Relaxed crystal structures

MnZrBr6 (P-31c), relaxed in r2SCAN+U+rVV10:
{"group": "P-31c", "cell": {"a": 6.668, "c": 12.456}, "sites": [["Mn", "2a", 0, 0, 0.25], ["Zr", "2c", "1/3", "2/3", 0.25], ["Br", "12i", 0.0174, 0.3393, 0.1272]]}

LiBr (Fm-3m), relaxed in r2SCAN+U+rVV10:
{"group": "Fm-3m", "cell": {"a": 5.438}, "sites": [["Li", "4a", 0, 0, 0], ["Br", "4b", 0.5, 0.5, 0.5]]}

NaMnRuBr6 (P312), relaxed in r2SCAN+U+rVV10:
{"group": "P312", "cell": {"a": 6.663, "c": 5.95}, "sites": [["Mn", "1a", 0, 0, 0], ["Na", "1d", "1/3", "2/3", 0.5], ["Ru", "1f", "2/3", "1/3", 0.5], ["Br", "6l", 0.354, 0.0262, 0.2517]]}

LiMnRuBr6 (P312), relaxed in r2SCAN+U+rVV10:
{"group": "P312", "cell": {"a": 6.494, "c": 5.907}, "sites": [["Mn", "1a", 0, 0, 0], ["Li", "1d", "1/3", "2/3", 0.5], ["Ru", "1f", "2/3", "1/3", 0.5], ["Br", "6l", 0.3511, 0.0101, 0.2563]]}

LiMnTiBr6 (C2), relaxed in r2SCAN+U+rVV10:
{"group": "C2", "cell": {"a": 6.641, "b": 11.391, "c": 6.642, "beta": 109.74}, "sites": [["Li", "2b", 0, 0, 0.5], ["Mn", "2b", 0, 0.3325, 0.5], ["Ti", "2b", 0, 0.6662, 0.5], ["Br", "4c", 0.2397, 0.5047, 0.7418], ["Br", "4c", 0.2442, 0.8254, 0.7406], ["Br", "4c", 0.2568, 0.167, 0.7381]]}

LiMnTiBr6 (P-1), relaxed in r2SCAN+U+rVV10:
{"group": "P-1", "cell": {"a": 7.652, "b": 10.127, "c": 6.214, "alpha": 90.49, "beta": 89.9, "gamma": 78.49}, "sites": [["Ti", "2i", 0.09, 0.1642, -0.002], ["Mn", "2i", 0.2604, 0.4979, 0.0029], ["Li", "2i", 0.4218, 0.8309, 0.0051], ["Br", "2i", 0.1299, 0.9484, 0.239], ["Br", "2i", 0.2989, 0.2744, 0.2427], ["Br", "2i", 0.4701, 0.6109, 0.2475], ["Br", "2i", 0.6529, 0.942, 0.239], ["Br", "2i", 0.8213, 0.2744, 0.2357], ["Br", "2i", 0.9684, 0.6166, 0.2406]]}
